Relaxed structures from a DFT study of an adatom of Sn on free-standing monolayer 2H-WSe2

They can include metastable forms and reference structures, such as a clean host or a free molecule. Learned potentials proposed many of the starting structures, and made any amorphous part.

A slab (Se72SnW36, charge +2), relaxed in r2SCAN+rVV10:
109
Lattice="19.7951 0 0 -9.8975 17.143 0 0 0 19" pbc="T T F"
Se 3.302 1.906 6.918
Se 6.597 1.908 6.895
Se 9.898 1.906 6.881
Se 13.199 1.908 6.895
Se 16.494 1.906 6.918
Se -1.653 4.746 6.918
Se 1.654 4.746 6.918
Se 4.951 4.758 6.895
Se 8.249 4.762 6.878
Se 11.547 4.762 6.878
Se 14.845 4.758 6.895
Se -3.3 7.615 6.887
Se 0 7.605 6.897
Se 3.301 7.615 6.887
Se 6.6 7.618 6.881
Se 9.898 7.618 6.878
Se 13.196 7.618 6.881
Se -4.952 10.477 6.887
Se -1.651 10.475 6.885
Se 1.652 10.475 6.885
Se 4.953 10.477 6.887
Se 8.252 10.476 6.895
Se 11.544 10.476 6.895
Se -6.613 13.338 6.918
Se -3.311 13.34 6.897
Se 0 13.335 6.885
Se 3.311 13.34 6.897
Se 6.614 13.338 6.918
Se 9.898 13.331 6.918
Se -4.96 16.201 6.918
Se -1.652 16.193 6.887
Se 1.653 16.193 6.887
Se 4.961 16.201 6.918
Se 0 1.884 6.996
Se -8.265 16.201 6.996
Se 8.266 16.201 6.996
W 9.898 5.714 8.545
W 0 11.428 8.55
W 3.327 0.035 8.609
W 6.609 0.006 8.566
W 9.898 0.004 8.551
W 13.187 0.006 8.565
W 16.469 0.035 8.609
W 1.694 2.862 8.609
W 4.961 2.864 8.577
W 8.253 2.862 8.551
W 11.542 2.862 8.551
W 14.835 2.864 8.577
W 18.102 2.862 8.609
W 0.001 5.708 8.578
W 3.31 5.72 8.565
W 6.606 5.716 8.551
W 13.19 5.716 8.551
W 16.486 5.72 8.565
W -1.652 8.57 8.554
W 1.653 8.57 8.554
W 4.952 8.569 8.551
W 8.25 8.564 8.551
W 11.546 8.564 8.551
W 14.843 8.569 8.551
W -3.301 11.427 8.554
W 3.302 11.427 8.554
W 6.599 11.417 8.566
W 9.898 11.414 8.577
W 13.197 11.417 8.566
W 8.266 14.244 8.609
W 11.53 14.245 8.609
W -4.954 14.289 8.578
W -1.649 14.288 8.554
W 1.65 14.288 8.554
W 4.955 14.289 8.578
W 0 0 8.68
Se 6.624 1.912 10.231
Se 9.898 1.908 10.218
Se 13.172 1.912 10.231
Se -1.671 4.797 10.248
Se 1.672 4.797 10.248
Se 4.969 4.779 10.231
Se 8.255 4.766 10.217
Se 11.541 4.766 10.217
Se 14.827 4.779 10.231
Se -3.305 7.63 10.224
Se 0 7.63 10.226
Se 3.306 7.63 10.224
Se 6.602 7.617 10.218
Se 9.898 7.611 10.217
Se 13.194 7.617 10.218
Se -4.942 10.465 10.224
Se -1.647 10.477 10.218
Se 1.648 10.477 10.218
Se 4.942 10.465 10.224
Se 8.243 10.45 10.231
Se 11.553 10.45 10.231
Se -6.578 13.297 10.249
Se -3.289 13.328 10.226
Se 0 13.331 10.218
Se 3.29 13.328 10.226
Se 6.579 13.297 10.248
Se -4.907 16.192 10.249
Se -1.636 16.19 10.224
Se 1.637 16.19 10.224
Se 4.908 16.192 10.249
Se 3.347 1.932 10.282
Se 16.449 1.932 10.282
Se 0 2.02 10.288
Se 9.898 13.278 10.282
Se -8.148 16.133 10.287
Se 8.149 16.133 10.287
Sn 0 -0.002 12.122

A slab (Se72SnW36, net moment 2 μB), relaxed in r2SCAN+rVV10:
109
Lattice="19.7951 0 0 -9.8975 17.143 0 0 0 19" pbc="T T F"
Se -0.002 1.913 6.506
Se 3.302 1.913 6.506
Se 6.599 1.905 6.518
Se 9.898 1.905 6.517
Se 13.196 1.905 6.517
Se 16.496 1.905 6.518
Se -1.65 4.764 6.517
Se 1.65 4.761 6.521
Se 4.95 4.764 6.517
Se 8.248 4.762 6.517
Se 11.547 4.762 6.518
Se 14.846 4.762 6.517
Se -3.298 7.619 6.519
Se 0.001 7.619 6.52
Se 3.299 7.619 6.52
Se 6.598 7.619 6.519
Se 9.897 7.619 6.517
Se 13.197 7.619 6.517
Se -4.947 10.474 6.517
Se -1.649 10.476 6.519
Se 1.65 10.476 6.521
Se 4.949 10.476 6.52
Se 8.247 10.474 6.517
Se 11.547 10.476 6.518
Se -6.592 13.327 6.505
Se -3.3 13.334 6.521
Se 0 13.333 6.519
Se 3.299 13.333 6.519
Se 6.599 13.334 6.521
Se 9.892 13.327 6.506
Se -8.248 16.191 6.529
Se -4.94 16.189 6.505
Se -1.647 16.19 6.517
Se 1.65 16.19 6.519
Se 4.947 16.19 6.517
Se 8.24 16.189 6.506
W 3.327 0.016 8.169
W 9.898 0.001 8.183
W 13.197 0.001 8.183
W 19.768 0.016 8.17
W 1.65 2.849 8.181
W -1.646 2.859 8.18
W 4.946 2.859 8.18
W 8.249 2.858 8.182
W 11.547 2.857 8.183
W 14.845 2.858 8.182
W -3.3 5.714 8.183
W -0.002 5.714 8.184
W 3.301 5.714 8.184
W 6.599 5.714 8.183
W 9.897 5.714 8.183
W 13.197 5.714 8.183
W -4.949 8.571 8.183
W -1.649 8.572 8.185
W 1.65 8.571 8.185
W 4.948 8.572 8.185
W 8.249 8.571 8.183
W 11.547 8.57 8.182
W -6.595 11.43 8.18
W -3.3 11.427 8.184
W 0 11.429 8.185
W 3.3 11.429 8.185
W 6.6 11.427 8.184
W 9.895 11.43 8.18
W -4.956 14.29 8.18
W -1.648 14.287 8.184
W 1.65 14.285 8.185
W 4.948 14.287 8.184
W 8.256 14.29 8.18
W 11.548 14.254 8.169
W -3.299 17.139 8.18
W 6.599 17.139 8.18
Se 6.598 1.904 9.845
Se 9.898 1.905 9.848
Se 13.197 1.905 9.848
Se 16.497 1.904 9.845
Se -1.65 4.761 9.848
Se 1.65 4.757 9.846
Se 4.95 4.761 9.848
Se 8.249 4.761 9.848
Se 11.547 4.762 9.847
Se 14.846 4.761 9.848
Se -3.3 7.619 9.848
Se 6.599 7.619 9.848
Se 9.898 7.619 9.848
Se 13.196 7.619 9.848
Se -4.95 10.476 9.848
Se -1.65 10.477 9.85
Se 1.65 10.476 9.85
Se 8.249 10.476 9.848
Se 11.547 10.477 9.845
Se -3.303 13.336 9.845
Se -0.001 13.334 9.85
Se 6.603 13.336 9.845
Se -8.248 16.19 9.801
Se -1.65 16.192 9.848
Se 1.65 16.191 9.848
Se 4.949 16.192 9.848
Se -0.002 1.903 9.851
Se 3.301 1.903 9.851
Se 0 7.618 9.85
Se 3.3 7.618 9.85
Se 4.95 10.477 9.85
Se -6.6 13.333 9.85
Se 3.3 13.334 9.85
Se 9.9 13.333 9.85
Se -4.949 16.193 9.85
Se 8.248 16.193 9.851
Sn -8.243 16.184 12.495

A slab (Se72SnW36, charge +1, net moment 1 μB), relaxed in r2SCAN+rVV10:
109
Lattice="19.7951 0 0 -9.8975 17.143 0 0 0 19" pbc="T T F"
Se 3.308 1.909 6.714
Se 6.603 1.905 6.712
Se 9.901 1.905 6.708
Se 13.198 1.907 6.713
Se 16.495 1.909 6.723
Se -1.654 4.756 6.73
Se 1.651 4.761 6.725
Se 4.952 4.765 6.712
Se 8.252 4.764 6.707
Se 11.55 4.764 6.71
Se 14.847 4.762 6.72
Se -3.3 7.617 6.72
Se -0.002 7.612 6.723
Se 3.3 7.619 6.713
Se 6.601 7.621 6.708
Se 9.901 7.62 6.71
Se 13.198 7.619 6.715
Se -4.95 10.475 6.72
Se -1.652 10.474 6.718
Se 1.648 10.474 6.713
Se 4.95 10.476 6.71
Se 8.252 10.475 6.713
Se 11.549 10.476 6.72
Se -6.605 13.331 6.73
Se -3.306 13.334 6.723
Se -0.003 13.332 6.713
Se 3.3 13.333 6.71
Se 6.602 13.332 6.715
Se 9.902 13.33 6.723
Se -4.948 16.191 6.725
Se -1.649 16.19 6.713
Se 1.65 16.191 6.71
Se 4.95 16.193 6.715
Se 8.25 16.191 6.722
Se -0.002 1.907 6.758
Se -8.246 16.187 6.758
W 3.321 0.026 8.395
W 6.605 0.002 8.383
W 9.9 0.001 8.376
W 13.195 0.002 8.378
W 16.494 0.002 8.386
W 1.684 2.862 8.395
W 4.96 2.863 8.381
W 8.254 2.86 8.375
W 11.547 2.859 8.376
W 14.841 2.858 8.388
W 18.119 2.863 8.405
W -0.001 5.708 8.394
W 3.305 5.718 8.383
W 6.605 5.717 8.375
W 9.9 5.715 8.375
W 13.195 5.715 8.382
W 16.492 5.717 8.391
W -1.651 8.57 8.386
W 1.651 8.57 8.381
W 4.952 8.572 8.376
W 8.25 8.57 8.376
W 11.547 8.569 8.382
W 14.844 8.57 8.385
W -3.3 11.427 8.386
W 0 11.428 8.38
W 3.3 11.428 8.376
W 6.6 11.425 8.378
W 9.896 11.422 8.388
W 13.198 11.423 8.391
W -4.954 14.287 8.394
W -1.649 14.287 8.381
W 1.65 14.286 8.376
W 4.949 14.285 8.377
W 8.249 14.282 8.386
W 11.54 14.258 8.406
W 9.878 17.131 8.402
Se 6.613 1.911 10.045
Se 9.9 1.906 10.042
Se 13.187 1.903 10.047
Se 4.962 4.77 10.045
Se 8.252 4.764 10.041
Se 11.544 4.762 10.044
Se 3.305 7.624 10.046
Se 6.601 7.62 10.042
Se 9.897 7.616 10.044
Se 13.194 7.617 10.049
Se -1.647 10.477 10.049
Se 1.651 10.477 10.044
Se 4.948 10.475 10.042
Se 8.243 10.467 10.047
Se 0.002 13.333 10.044
Se 3.298 13.332 10.041
Se 6.592 13.326 10.045
Se -1.642 16.192 10.046
Se 1.649 16.19 10.042
Se 4.94 16.188 10.045
Se 0.014 1.927 10.053
Se 3.328 1.921 10.064
Se 16.472 1.902 10.063
Se -1.66 4.776 10.063
Se 1.663 4.774 10.057
Se 14.838 4.764 10.053
Se -3.302 7.624 10.053
Se 0.002 7.622 10.051
Se -4.946 10.47 10.053
Se 11.546 10.467 10.053
Se -6.59 13.316 10.063
Se -3.295 13.333 10.051
Se 9.884 13.314 10.063
Se -8.221 16.191 10.053
Se -4.931 16.195 10.057
Se 8.224 16.176 10.059
Sn 0.745 0.429 12.293

A slab (Se72SnW36, charge +2), relaxed in HSE06:
109
Lattice="19.7233 0 0 -9.8616 17.0809 0 0 0 19" pbc="T T F"
Se 3.288 1.897 6.918
Se 6.572 1.899 6.891
Se 9.862 1.898 6.876
Se 13.152 1.899 6.891
Se 16.435 1.898 6.917
Se -1.647 4.727 6.916
Se 1.647 4.727 6.916
Se 4.931 4.74 6.891
Se 8.218 4.744 6.873
Se 11.505 4.744 6.873
Se 14.792 4.74 6.891
Se -3.288 7.587 6.883
Se 0 7.576 6.893
Se 3.288 7.587 6.883
Se 6.576 7.59 6.876
Se 9.862 7.59 6.873
Se 13.148 7.59 6.876
Se -4.934 10.439 6.883
Se -1.645 10.436 6.881
Se 1.646 10.436 6.881
Se 4.934 10.439 6.883
Se 8.222 10.439 6.891
Se 11.502 10.439 6.891
Se -6.59 13.29 6.916
Se -3.299 13.291 6.893
Se 0 13.286 6.881
Se 3.3 13.291 6.893
Se 6.59 13.29 6.916
Se 9.862 13.283 6.918
Se -4.944 16.142 6.916
Se -1.646 16.133 6.883
Se 1.647 16.133 6.883
Se 4.944 16.142 6.916
Se 0 1.874 6.998
Se -8.238 16.142 6.998
Se 8.238 16.142 6.998
W 9.862 0.002 8.543
W 8.223 2.85 8.543
W 11.501 2.85 8.543
W 6.581 5.694 8.543
W 9.862 5.693 8.536
W 13.143 5.694 8.543
W -1.646 8.539 8.547
W 1.646 8.539 8.547
W 4.934 8.538 8.543
W 8.22 8.533 8.543
W 11.504 8.533 8.543
W 14.79 8.538 8.543
W -3.289 11.385 8.547
W 0 11.386 8.542
W 3.289 11.385 8.547
W -1.643 14.235 8.547
W 1.643 14.236 8.547
W 3.313 0.033 8.606
W 6.585 0.004 8.558
W 13.139 0.004 8.558
W 16.41 0.033 8.606
W 1.686 2.851 8.606
W 4.943 2.853 8.57
W 14.781 2.853 8.57
W 18.037 2.851 8.606
W 0 5.686 8.573
W 3.297 5.699 8.559
W 16.427 5.699 8.558
W 6.574 11.375 8.558
W 9.862 11.372 8.57
W 13.15 11.375 8.558
W -4.936 14.236 8.572
W 4.936 14.236 8.573
W 8.235 14.194 8.606
W 11.489 14.194 8.606
W 0 -0.001 8.682
Se 6.6 1.904 10.22
Se 9.862 1.9 10.206
Se 13.123 1.904 10.22
Se 8.225 4.748 10.205
Se 11.499 4.748 10.205
Se -1.665 4.781 10.239
Se 1.666 4.78 10.239
Se 4.95 4.762 10.22
Se 14.773 4.762 10.22
Se -3.293 7.602 10.213
Se 0 7.603 10.215
Se 3.293 7.602 10.213
Se 6.577 7.589 10.206
Se 9.862 7.583 10.205
Se 13.146 7.589 10.206
Se -4.923 10.426 10.213
Se -1.641 10.438 10.207
Se 1.642 10.438 10.207
Se 4.923 10.426 10.213
Se 8.212 10.411 10.22
Se 11.512 10.411 10.22
Se -6.553 13.247 10.239
Se 6.553 13.247 10.239
Se -3.277 13.278 10.215
Se 0 13.282 10.207
Se 3.277 13.278 10.215
Se -4.888 16.131 10.239
Se -1.63 16.13 10.213
Se 1.63 16.13 10.213
Se 4.888 16.131 10.239
Se 3.337 1.926 10.273
Se 16.386 1.926 10.273
Se 0 2.014 10.283
Se 9.862 13.227 10.273
Se -8.117 16.072 10.283
Se 8.117 16.072 10.282
Sn -0.001 -0.001 12.127

A slab (Se72SnW36, charge +1, net moment 1 μB), relaxed in HSE06:
109
Lattice="19.7233 0 0 -9.8616 17.0809 0 0 0 19" pbc="T T F"
Se -0.003 1.9 6.745
Se 3.294 1.902 6.704
Se 6.578 1.898 6.699
Se 9.864 1.898 6.694
Se 13.15 1.9 6.699
Se 16.436 1.903 6.712
Se -1.648 4.738 6.719
Se 1.644 4.743 6.712
Se 4.933 4.747 6.699
Se 8.221 4.746 6.693
Se 11.508 4.746 6.696
Se 14.794 4.745 6.707
Se -3.288 7.59 6.707
Se -0.003 7.584 6.709
Se 3.287 7.591 6.699
Se 6.576 7.593 6.694
Se 9.865 7.593 6.696
Se 13.15 7.592 6.701
Se -4.933 10.438 6.707
Se -1.647 10.436 6.704
Se 1.641 10.436 6.699
Se 4.931 10.438 6.695
Se 8.221 10.438 6.699
Se 11.507 10.439 6.707
Se -6.582 13.284 6.718
Se -3.295 13.286 6.709
Se -0.003 13.284 6.699
Se 3.287 13.285 6.696
Se 6.578 13.285 6.701
Se 9.867 13.282 6.712
Se -8.217 16.128 6.745
Se -4.932 16.133 6.712
Se -1.644 16.131 6.699
Se 1.644 16.132 6.695
Se 4.932 16.135 6.701
Se 8.22 16.133 6.71
W 3.307 0.024 8.38
W 6.58 0.002 8.366
W 9.863 0.001 8.358
W 13.146 0.002 8.36
W 16.433 0.002 8.37
W 8.223 2.85 8.357
W 11.505 2.848 8.359
W 14.786 2.847 8.371
W 1.674 2.852 8.38
W 4.941 2.852 8.365
W 18.055 2.852 8.392
W -0.001 5.688 8.378
W 3.292 5.697 8.366
W 6.58 5.696 8.357
W 9.863 5.694 8.357
W 13.147 5.694 8.364
W 16.432 5.696 8.374
W -1.646 8.54 8.369
W 1.645 8.54 8.364
W 4.933 8.541 8.358
W 8.219 8.539 8.359
W 11.505 8.538 8.364
W 14.79 8.539 8.367
W -3.289 11.386 8.368
W -0.001 11.387 8.362
W 3.287 11.387 8.358
W 6.575 11.384 8.36
W 9.859 11.381 8.371
W 13.149 11.382 8.374
W -4.936 14.236 8.378
W -1.644 14.235 8.364
W 1.643 14.234 8.358
W 4.93 14.233 8.36
W 8.219 14.231 8.37
W 11.498 14.21 8.391
W 9.843 17.07 8.387
Se 0.015 1.916 10.034
Se 3.315 1.914 10.045
Se 6.588 1.904 10.025
Se 9.863 1.899 10.02
Se 13.138 1.897 10.026
Se 16.411 1.895 10.043
Se 8.222 4.747 10.02
Se 11.502 4.745 10.023
Se 14.783 4.747 10.032
Se -1.654 4.76 10.044
Se 1.656 4.758 10.036
Se 4.943 4.754 10.025
Se -3.29 7.597 10.033
Se 0.002 7.596 10.03
Se 3.292 7.598 10.025
Se 6.576 7.592 10.02
Se 9.86 7.588 10.023
Se 13.146 7.59 10.028
Se -4.928 10.433 10.033
Se -1.641 10.44 10.028
Se 1.645 10.44 10.023
Se 4.929 10.437 10.021
Se 8.212 10.43 10.026
Se 11.503 10.429 10.032
Se -6.566 13.268 10.044
Se -3.282 13.284 10.03
Se 0.002 13.285 10.023
Se 3.285 13.284 10.02
Se 6.567 13.278 10.024
Se 9.847 13.264 10.043
Se -8.195 16.135 10.034
Se -4.913 16.136 10.036
Se -1.636 16.133 10.025
Se 1.642 16.131 10.021
Se 4.921 16.129 10.024
Se 8.193 16.118 10.039
Sn 0.741 0.428 12.307

A slab (Se72SnW36, net moment 2 μB), relaxed in HSE06:
109
Lattice="19.7233 0 0 -9.8616 17.0809 0 0 0 19" pbc="T T F"
Se -0.001 1.903 6.485
Se 3.289 1.903 6.486
Se 6.574 1.897 6.494
Se 9.862 1.897 6.492
Se 13.149 1.897 6.492
Se 16.437 1.897 6.493
Se -1.644 4.746 6.492
Se 1.644 4.743 6.496
Se 4.932 4.746 6.493
Se 8.218 4.745 6.492
Se 11.505 4.744 6.492
Se 14.793 4.745 6.492
Se -3.286 7.592 6.494
Se 0.001 7.591 6.494
Se 3.287 7.591 6.495
Se 6.574 7.592 6.494
Se 9.862 7.591 6.493
Se 13.149 7.591 6.492
Se -4.929 10.437 6.493
Se -1.643 10.438 6.495
Se 1.644 10.438 6.496
Se 4.931 10.438 6.495
Se 8.217 10.437 6.493
Se 11.506 10.439 6.494
Se -6.57 13.281 6.486
Se -3.288 13.286 6.497
Se 0 13.284 6.495
Se 3.287 13.284 6.494
Se 6.576 13.286 6.497
Se 9.858 13.281 6.486
Se -8.218 16.132 6.508
Se -4.925 16.13 6.486
Se -1.642 16.131 6.493
Se 1.644 16.131 6.494
Se 4.93 16.131 6.492
Se 8.213 16.13 6.485
W 3.31 0.013 8.149
W 19.701 0.013 8.148
W 11.505 14.208 8.149
W 9.862 0 8.154
W 13.149 0 8.154
W -1.641 2.848 8.153
W 1.644 2.839 8.154
W 4.929 2.848 8.154
W 8.219 2.847 8.154
W 11.506 2.846 8.153
W 14.792 2.847 8.153
W -3.288 5.693 8.154
W -0.001 5.693 8.155
W 3.289 5.693 8.156
W 6.575 5.693 8.155
W 9.862 5.693 8.154
W 13.149 5.693 8.154
W -4.931 8.54 8.155
W -1.643 8.54 8.156
W 1.644 8.54 8.156
W 4.931 8.54 8.156
W 8.219 8.54 8.155
W 11.506 8.539 8.154
W -6.572 11.388 8.154
W -3.288 11.386 8.156
W 0 11.387 8.157
W 3.288 11.387 8.156
W 6.575 11.386 8.156
W 9.859 11.388 8.154
W -4.937 14.237 8.155
W -1.642 14.235 8.156
W 1.644 14.233 8.156
W 4.93 14.235 8.155
W 8.224 14.238 8.155
W -3.287 17.078 8.154
W 6.575 17.078 8.153
Se -0.002 1.898 9.82
Se 3.29 1.898 9.821
Se 6.575 1.898 9.814
Se 9.862 1.898 9.815
Se 13.149 1.898 9.815
Se 16.436 1.898 9.813
Se -1.644 4.744 9.816
Se 1.644 4.741 9.814
Se 4.932 4.745 9.817
Se 8.219 4.744 9.816
Se 11.506 4.744 9.815
Se 14.792 4.744 9.815
Se -3.287 7.591 9.816
Se 0 7.591 9.817
Se 3.288 7.591 9.818
Se 6.575 7.591 9.816
Se 9.862 7.591 9.816
Se 13.149 7.591 9.816
Se -4.931 10.437 9.817
Se -1.644 10.438 9.818
Se 1.644 10.438 9.817
Se 4.932 10.438 9.818
Se 8.219 10.437 9.817
Se 11.505 10.438 9.814
Se -6.575 13.283 9.821
Se -3.29 13.287 9.815
Se 0 13.285 9.818
Se 3.288 13.285 9.818
Se 6.577 13.287 9.815
Se 9.863 13.283 9.821
Se -8.218 16.132 9.783
Se -4.93 16.134 9.821
Se -1.642 16.133 9.817
Se 1.644 16.132 9.816
Se 4.931 16.133 9.816
Se 8.217 16.134 9.821
Sn -8.228 16.138 12.515

A slab (Se72SnW36, charge -1, net moment 1 μB), relaxed in r2SCAN+rVV10:
109
Lattice="19.7951 0 0 -9.8975 17.143 0 0 0 19" pbc="T T F"
Se 0.001 1.901 6.55
Se 3.31 1.899 6.514
Se 6.601 1.903 6.53
Se 9.899 1.901 6.528
Se 13.197 1.903 6.53
Se 16.488 1.899 6.514
Se -1.652 4.768 6.513
Se 1.654 4.768 6.514
Se 4.951 4.76 6.525
Se 8.25 4.76 6.525
Se 11.547 4.76 6.525
Se 14.847 4.76 6.526
Se -3.299 7.62 6.529
Se 0.001 7.614 6.532
Se 3.302 7.62 6.529
Se 6.6 7.617 6.526
Se 9.899 7.617 6.529
Se 13.198 7.617 6.526
Se -4.947 10.475 6.527
Se -1.648 10.476 6.527
Se 1.65 10.476 6.527
Se 4.949 10.476 6.527
Se 8.249 10.475 6.524
Se 11.548 10.475 6.524
Se -6.595 13.331 6.53
Se -3.297 13.332 6.528
Se 0.001 13.332 6.532
Se 3.3 13.332 6.528
Se 6.598 13.331 6.53
Se 9.899 13.331 6.528
Se -8.241 16.183 6.513
Se -4.949 16.19 6.53
Se -1.648 16.189 6.528
Se 1.65 16.189 6.528
Se 4.951 16.19 6.529
Se 8.243 16.183 6.513
W 3.291 0 8.188
W 16.505 0 8.189
W 1.69 2.876 8.178
W 4.945 2.856 8.188
W 8.254 2.858 8.19
W 11.544 2.859 8.19
W 14.853 2.855 8.188
W 18.107 2.876 8.178
W -3.295 5.709 8.187
W 0 5.699 8.188
W 3.299 5.709 8.187
W 6.6 5.711 8.189
W 9.899 5.709 8.189
W 13.196 5.711 8.189
W -1.646 8.574 8.191
W 1.649 8.574 8.191
W 4.954 8.572 8.19
W 8.247 8.574 8.189
W 11.551 8.573 8.189
W 14.843 8.572 8.189
W -3.298 11.426 8.192
W 0.002 11.424 8.192
W 3.299 11.427 8.192
W 6.601 11.422 8.19
W 9.898 11.422 8.189
W 13.196 11.422 8.19
W -8.247 14.291 8.188
W -4.944 14.286 8.191
W -1.651 14.288 8.192
W 1.654 14.287 8.192
W 4.946 14.286 8.191
W 8.25 14.292 8.188
W -3.296 17.138 8.191
W 0.001 17.139 8.192
W 3.3 17.138 8.191
W 9.898 17.096 8.18
Se 0.001 1.901 9.798
Se 6.598 1.905 9.85
Se 13.199 1.905 9.85
Se -3.299 7.617 9.849
Se 0.001 7.61 9.849
Se 3.302 7.617 9.849
Se 9.899 7.617 9.85
Se 9.899 13.33 9.849
Se 3.302 1.904 9.858
Se 9.899 1.902 9.854
Se 16.496 1.903 9.859
Se -1.652 4.76 9.858
Se 1.654 4.76 9.857
Se 4.95 4.76 9.852
Se 8.249 4.761 9.853
Se 11.548 4.761 9.854
Se 14.847 4.761 9.851
Se 6.6 7.616 9.852
Se 13.197 7.616 9.852
Se -4.948 10.474 9.854
Se -1.648 10.475 9.856
Se 1.651 10.475 9.856
Se 4.951 10.475 9.854
Se 8.25 10.474 9.854
Se 11.548 10.475 9.854
Se -6.597 13.331 9.85
Se -3.299 13.332 9.855
Se 0.001 13.331 9.853
Se 3.301 13.332 9.855
Se 6.6 13.332 9.85
Se -8.247 16.187 9.861
Se -4.952 16.192 9.852
Se -1.649 16.19 9.856
Se 1.651 16.19 9.856
Se 4.954 16.192 9.853
Se 8.249 16.187 9.861
Sn -0.006 1.878 12.487

A slab (Se72SnW36, charge -1, net moment 3 μB), relaxed in r2SCAN+rVV10:
109
Lattice="19.7951 0 0 -9.8975 17.143 0 0 0 19" pbc="T T F"
Se 0 1.905 6.543
Se 3.308 1.903 6.511
Se 6.601 1.905 6.522
Se 9.898 1.903 6.522
Se 13.195 1.905 6.522
Se 16.487 1.903 6.512
Se -1.651 4.77 6.512
Se 1.652 4.77 6.513
Se 4.95 4.761 6.522
Se 8.249 4.762 6.522
Se 11.547 4.762 6.522
Se 14.846 4.761 6.523
Se -3.3 7.621 6.523
Se 0 7.618 6.525
Se 3.301 7.621 6.523
Se 6.599 7.62 6.521
Se 9.898 7.619 6.523
Se 13.197 7.62 6.521
Se -4.948 10.476 6.523
Se -1.649 10.477 6.524
Se 1.65 10.477 6.524
Se 4.949 10.476 6.523
Se 8.249 10.477 6.521
Se 11.547 10.477 6.521
Se -6.596 13.332 6.522
Se -3.298 13.334 6.523
Se 0.001 13.333 6.526
Se 3.299 13.334 6.523
Se 6.596 13.332 6.522
Se 9.898 13.333 6.522
Se -8.242 16.185 6.512
Se -4.949 16.191 6.525
Se -1.648 16.19 6.523
Se 1.649 16.19 6.524
Se 4.95 16.191 6.526
Se 8.243 16.185 6.512
W 3.293 0.005 8.184
W 6.6 0 8.185
W 9.898 0.001 8.186
W 13.196 0.001 8.186
W 16.502 0.005 8.184
W 1.684 2.875 8.176
W 4.949 2.853 8.183
W 8.251 2.857 8.185
W 11.545 2.857 8.185
W 14.847 2.854 8.183
W 18.112 2.875 8.175
W -3.297 5.714 8.183
W 0 5.709 8.184
W 3.298 5.715 8.183
W 6.599 5.717 8.183
W 9.898 5.714 8.184
W 13.196 5.717 8.184
W -1.649 8.571 8.186
W 1.65 8.571 8.186
W 4.952 8.572 8.185
W 8.247 8.572 8.184
W 11.549 8.573 8.184
W 14.844 8.572 8.185
W -6.599 11.427 8.184
W -3.299 11.431 8.186
W 0 11.428 8.187
W 3.3 11.431 8.186
W 6.6 11.427 8.185
W 9.898 11.428 8.183
W -8.246 14.287 8.183
W -4.947 14.284 8.185
W -1.652 14.286 8.187
W 1.653 14.286 8.187
W 4.948 14.284 8.186
W 8.247 14.287 8.183
W 9.898 17.106 8.176
Se 0 1.905 9.795
Se 6.599 1.906 9.847
Se 9.898 1.905 9.848
Se 13.196 1.906 9.847
Se 4.95 4.761 9.845
Se 8.249 4.763 9.846
Se 11.547 4.763 9.846
Se 14.846 4.761 9.845
Se -3.301 7.619 9.846
Se 0 7.616 9.846
Se 3.302 7.619 9.846
Se 6.599 7.619 9.847
Se 9.898 7.619 9.845
Se 13.196 7.619 9.847
Se -4.949 10.476 9.847
Se -1.649 10.476 9.849
Se 1.65 10.476 9.849
Se 4.95 10.476 9.847
Se 8.25 10.476 9.847
Se 11.546 10.477 9.847
Se -6.598 13.333 9.847
Se -3.3 13.334 9.85
Se 0 13.333 9.848
Se 3.3 13.334 9.85
Se 6.599 13.333 9.847
Se 9.898 13.333 9.845
Se -4.952 16.192 9.845
Se -1.649 16.191 9.849
Se 1.65 16.191 9.849
Se 4.952 16.192 9.846
Se 3.303 1.906 9.852
Se 16.493 1.906 9.852
Se -1.651 4.764 9.852
Se 1.652 4.764 9.852
Se -8.248 16.188 9.852
Se 8.248 16.188 9.852
Sn -0.01 1.911 12.489
